Relaxed structures: Fm-3m Na2S(111) on Pn-3m SiC2N4(111)

4 cells of Na2S(111) on 1 of SiC2N4(111), with [01-1] along [10-1]; the film is strained by +2.5% and +2.5% in the plane and −1.4% along its normal. The learned potential PET-MAD placed the film on the substrate, for up to three pairs of terminations. DFT then relaxed up to 6 Å on each side of the interface, with the rest of the substrate held and the rest of the film rigid, and the same atoms of each slab alone.

The strained slab of Fm-3m Na2S(111) alone (40 Na and 20 S atoms), relaxed in r2SCAN+rVV10:
60
Lattice="9.3895 0 0 -4.6948 8.1316 0 0 0 30.24" pbc="T T F"
Na -1.867 3.81 6.936
Na 2.825 3.807 6.94
Na 0.478 7.873 6.941
Na -4.218 7.87 6.95
S 2.829 1.095 7.733
S 7.525 1.096 7.733
S 0.485 5.162 7.738
S 5.177 5.162 7.732
Na 0.476 2.45 8.671
Na 5.177 2.454 8.667
Na -1.865 6.52 8.67
Na 2.833 6.521 8.666
Na 2.826 1.092 10.531
Na 7.519 1.094 10.538
Na 0.481 5.161 10.534
Na 5.173 5.161 10.532
S 0.48 2.452 11.435
S 5.174 2.451 11.434
S -1.868 6.517 11.434
S 2.827 6.518 11.434
Na -1.867 3.808 12.319
Na 2.828 3.808 12.319
Na -4.215 7.874 12.319
Na 0.48 7.874 12.319
Na 0.48 2.453 14.202
Na 5.175 2.453 14.202
Na -1.867 6.519 14.202
Na 2.828 6.519 14.202
S -1.868 3.808 15.104
S 2.827 3.808 15.104
S -4.215 7.874 15.104
S 0.48 7.874 15.104
Na 2.828 1.097 16.006
Na 7.522 1.097 16.006
Na 0.48 5.163 16.006
Na 5.175 5.163 16.006
Na -1.867 3.808 17.888
Na 2.827 3.808 17.888
Na -4.215 7.874 17.888
Na 0.48 7.874 17.888
S 2.827 1.097 18.79
S 7.522 1.097 18.79
S 0.48 5.163 18.79
S 5.175 5.163 18.79
Na 0.48 2.445 19.69
Na 5.175 2.445 19.69
Na -1.868 6.511 19.69
Na 2.827 6.511 19.69
Na 2.827 1.109 21.554
Na 7.522 1.109 21.554
Na 0.48 5.175 21.554
Na 5.175 5.175 21.554
S 0.482 2.458 22.503
S 5.177 2.458 22.503
S -1.865 6.524 22.503
S 2.83 6.524 22.503
Na -1.866 3.811 23.304
Na 2.829 3.811 23.304
Na -4.213 7.877 23.304
Na 0.481 7.877 23.304
